Relaxed structures: R-3m Sb2Te3(0001) on I41/amd CaCrO4(100)

6 cells of Sb2Te3(0001) on 2 of CaCrO4(100), with [10-10] along [010]; the film is strained by −2.6% and −2.7% in the plane and +2.8% along its normal. The learned potential PET-MAD placed the film on the substrate, for up to three pairs of terminations. DFT then relaxed up to 6 Å on each side of the interface, with the rest of the substrate held and the rest of the film rigid, and the same atoms of each slab alone.

The interface (20 Ca, 20 Cr, 80 O, 36 Sb and 54 Te atoms), relaxed in r2SCAN+rVV10:
210
Lattice="0 7.2173 0 -12.5123 0 0 0 0 61.44" pbc="T T F"
O -9.941 3.602 6.591
O -3.684 3.602 6.591
O -10.39 7.202 6.591
O -4.134 7.202 6.591
O -8.338 1.289 7.765
O -2.082 1.289 7.765
O -11.992 2.297 7.768
O -5.735 2.297 7.768
Cr -10.974 3.598 7.821
Cr -4.718 3.598 7.821
O -11.995 4.896 7.778
O -5.739 4.896 7.778
O -8.335 5.907 7.781
O -2.079 5.907 7.781
Cr -9.357 7.206 7.82
Cr -3.1 7.206 7.82
Ca -7.874 3.598 7.941
Ca -1.618 3.598 7.941
Ca -12.459 7.207 7.94
Ca -6.203 7.207 7.94
O -10.006 3.594 9.161
O -3.75 3.594 9.161
O -10.325 7.212 9.16
O -4.069 7.212 9.16
O -6.808 0.003 10.169
O -0.552 0.003 10.169
O -7.263 3.6 10.169
O -1.007 3.6 10.169
Ca -9.397 3.607 11.448
Ca -3.14 3.607 11.448
Ca -10.934 7.215 11.446
Ca -4.678 7.215 11.446
O -8.81 1.297 11.472
O -2.554 1.297 11.472
O -11.522 2.306 11.479
O -5.266 2.306 11.479
Cr -6.262 3.605 11.47
Cr -0.006 3.605 11.47
O -11.525 4.906 11.469
O -5.269 4.906 11.469
O -8.805 5.914 11.469
O -2.548 5.914 11.469
Cr -7.812 7.216 11.468
Cr -1.556 7.216 11.468
O -6.811 0 12.762
O -0.554 0 12.762
O -7.266 3.609 12.762
O -1.01 3.609 12.762
O -10.394 0 13.752
O -4.138 0 13.752
O -9.939 3.609 13.752
O -3.683 3.609 13.752
Cr -9.384 0 15.062
Ca -6.256 0 15.062
Cr -3.128 0 15.062
Ca 0 0 15.062
O -8.375 1.309 15.062
O -2.119 1.309 15.062
O -11.958 2.299 15.062
O -5.702 2.299 15.062
Cr -10.948 3.609 15.062
Ca -7.82 3.609 15.062
Cr -4.692 3.609 15.062
Ca -1.564 3.609 15.062
O -11.958 4.918 15.062
O -5.702 4.918 15.062
O -8.375 5.908 15.062
O -2.119 5.908 15.062
O -10.394 0 16.371
O -4.138 0 16.371
O -9.939 3.609 16.371
O -3.683 3.609 16.371
O -6.811 0 17.361
O -0.554 0 17.361
O -7.266 3.609 17.361
O -1.01 3.609 17.361
O -2.55 1.315 18.638
O -11.527 4.924 18.639
O -8.809 5.918 18.65
Ca -10.937 0.011 18.66
Cr -7.812 0 18.655
Ca -4.681 0.005 18.664
Cr -1.556 0.015 18.656
O -8.808 1.301 18.661
O -11.521 2.324 18.676
O -5.268 2.31 18.651
Ca -9.396 3.614 18.662
Cr -6.265 3.609 18.656
Ca -3.14 3.619 18.661
Cr -0.009 3.624 18.655
O -5.268 4.91 18.661
O -2.555 5.933 18.675
O -0.549 0.036 19.956
O -7.271 3.601 19.957
O -1.015 3.644 19.956
O -6.806 7.208 19.956
O -4.077 0.129 20.966
O -3.743 3.566 20.96
O -9.999 3.738 20.968
O -10.334 7.173 20.96
Ca -12.463 0.036 22.19
Ca -6.21 0.067 22.192
O -8.325 1.361 22.205
O -12.008 2.351 22.228
Ca -1.613 3.646 22.191
Ca -7.869 3.678 22.191
O -5.754 4.967 22.209
O -2.066 5.962 22.231
Cr -3.1 0.032 22.291
Cr -9.354 0.071 22.28
Cr -10.978 3.639 22.29
Cr -4.721 3.68 22.282
O -2.095 1.338 22.459
O -5.726 2.375 22.468
O -11.982 4.946 22.456
O -8.35 5.984 22.467
O -10.379 0.203 23.523
O -9.954 3.523 23.536
O -3.694 3.811 23.523
O -4.128 7.133 23.535
Te -12.266 1.864 25.869
Te -8.049 1.869 25.868
Te -3.907 1.875 25.904
Te -10.155 5.484 25.907
Te -6.013 5.478 25.869
Te -1.796 5.473 25.868
Sb -10.161 0.659 27.597
Sb -5.986 0.683 27.624
Sb -1.815 0.686 27.627
Sb -12.245 4.294 27.627
Sb -8.074 4.291 27.626
Sb -3.899 4.267 27.597
Te -1.825 3.083 29.643
Te -12.235 6.692 29.643
Te -10.159 3.087 29.688
Te -5.977 3.084 29.658
Te -8.083 6.693 29.657
Te -3.902 6.696 29.687
Sb -12.243 1.888 31.687
Sb -8.072 1.888 31.687
Sb -3.901 1.888 31.687
Sb -10.158 5.497 31.687
Sb -5.987 5.497 31.687
Sb -1.816 5.497 31.687
Te -10.159 0.686 33.436
Te -5.988 0.686 33.436
Te -1.817 0.686 33.436
Te -12.244 4.295 33.436
Te -8.073 4.295 33.436
Te -3.902 4.295 33.436
Te -10.158 3.089 36.546
Te -5.987 3.089 36.546
Te -1.817 3.089 36.546
Te -12.244 6.697 36.546
Te -8.073 6.697 36.546
Te -3.902 6.697 36.546
Sb -12.242 1.886 38.293
Sb -8.072 1.886 38.293
Sb -3.901 1.886 38.293
Sb -10.157 5.495 38.293
Sb -5.986 5.495 38.293
Sb -1.815 5.495 38.293
Te -10.159 0.684 40.325
Te -5.988 0.684 40.325
Te -1.817 0.684 40.325
Te -12.244 4.293 40.325
Te -8.073 4.293 40.325
Te -3.902 4.293 40.325
Sb -10.158 3.091 42.355
Sb -5.987 3.091 42.355
Sb -1.816 3.091 42.355
Sb -12.243 6.7 42.355
Sb -8.072 6.7 42.355
Sb -3.901 6.7 42.355
Te -12.244 1.889 44.104
Te -8.073 1.889 44.104
Te -3.902 1.889 44.104
Te -10.159 5.498 44.104
Te -5.988 5.498 44.104
Te -1.817 5.498 44.104
Te -10.158 0.683 47.214
Te -5.987 0.683 47.214
Te -1.817 0.683 47.214
Te -12.244 4.292 47.214
Te -8.073 4.292 47.214
Te -3.902 4.292 47.214
Sb -10.157 3.089 48.961
Sb -5.986 3.089 48.961
Sb -1.815 3.089 48.961
Sb -12.242 6.698 48.961
Sb -8.072 6.698 48.961
Sb -3.901 6.698 48.961
Te -12.242 1.889 50.986
Te -8.071 1.889 50.986
Te -3.9 1.889 50.986
Te -10.156 5.498 50.986
Te -5.986 5.498 50.986
Te -1.815 5.498 50.986
Sb -10.153 0.688 53.011
Sb -5.982 0.688 53.011
Sb -1.812 0.688 53.011
Sb -12.238 4.297 53.011
Sb -8.068 4.297 53.011
Sb -3.897 4.297 53.011
Te -10.153 3.093 54.751
Te -5.982 3.093 54.751
Te -1.812 3.093 54.751
Te -12.239 6.702 54.751
Te -8.068 6.702 54.751
Te -3.897 6.702 54.751

The strained slab of R-3m Sb2Te3(0001) alone (36 Sb and 54 Te atoms), relaxed in r2SCAN+rVV10:
90
Lattice="0 7.2173 0 -12.5123 0 0 0 0 43.2" pbc="T T F"
Te -12.242 1.898 7.174
Te -8.073 1.896 7.173
Te -3.902 1.893 7.174
Te -10.158 5.502 7.172
Te -5.986 5.507 7.174
Te -1.816 5.508 7.174
Sb -10.152 0.695 8.915
Sb -5.985 0.696 8.915
Sb -1.812 0.696 8.914
Sb -12.238 4.305 8.914
Sb -8.067 4.303 8.914
Sb -3.899 4.304 8.915
Te -10.157 3.102 10.942
Te -5.986 3.1 10.943
Te -1.815 3.103 10.941
Te -12.243 6.711 10.942
Te -8.07 6.709 10.943
Te -3.902 6.709 10.943
Sb -12.243 1.897 12.964
Sb -8.072 1.897 12.964
Sb -3.901 1.897 12.964
Sb -10.157 5.505 12.964
Sb -5.987 5.505 12.964
Sb -1.816 5.505 12.964
Te -10.158 0.695 14.713
Te -5.988 0.695 14.713
Te -1.817 0.695 14.713
Te -12.244 4.303 14.713
Te -8.073 4.303 14.713
Te -3.902 4.303 14.713
Te -10.158 3.097 17.823
Te -5.987 3.097 17.823
Te -1.817 3.097 17.823
Te -12.243 6.706 17.823
Te -8.073 6.706 17.823
Te -3.902 6.706 17.823
Sb -12.242 1.895 19.57
Sb -8.071 1.895 19.57
Sb -3.901 1.895 19.57
Sb -10.157 5.503 19.57
Sb -5.986 5.503 19.57
Sb -1.815 5.503 19.57
Te -10.158 0.693 21.601
Te -5.988 0.693 21.601
Te -1.817 0.693 21.601
Te -12.244 4.302 21.601
Te -8.073 4.302 21.601
Te -3.902 4.302 21.601
Sb -10.157 3.1 23.632
Sb -5.987 3.1 23.632
Sb -1.816 3.1 23.632
Sb -12.243 6.708 23.632
Sb -8.072 6.708 23.632
Sb -3.901 6.708 23.632
Te -12.244 1.898 25.381
Te -8.073 1.898 25.381
Te -3.902 1.898 25.381
Te -10.158 5.506 25.381
Te -5.988 5.506 25.381
Te -1.817 5.506 25.381
Te -10.158 0.692 28.491
Te -5.987 0.692 28.491
Te -1.817 0.692 28.491
Te -12.243 4.3 28.491
Te -8.073 4.3 28.491
Te -3.902 4.3 28.491
Sb -10.157 3.098 30.238
Sb -5.986 3.098 30.238
Sb -1.815 3.098 30.238
Sb -12.242 6.706 30.238
Sb -8.071 6.706 30.238
Sb -3.901 6.706 30.238
Te -12.242 1.898 32.263
Te -8.071 1.898 32.263
Te -3.9 1.898 32.263
Te -10.156 5.507 32.263
Te -5.986 5.507 32.263
Te -1.815 5.507 32.263
Sb -10.153 0.697 34.288
Sb -5.982 0.697 34.288
Sb -1.811 0.697 34.288
Sb -12.238 4.306 34.288
Sb -8.068 4.306 34.288
Sb -3.897 4.306 34.288
Te -10.153 3.102 36.028
Te -5.982 3.102 36.028
Te -1.812 3.102 36.028
Te -12.239 6.71 36.028
Te -8.068 6.71 36.028
Te -3.897 6.71 36.028
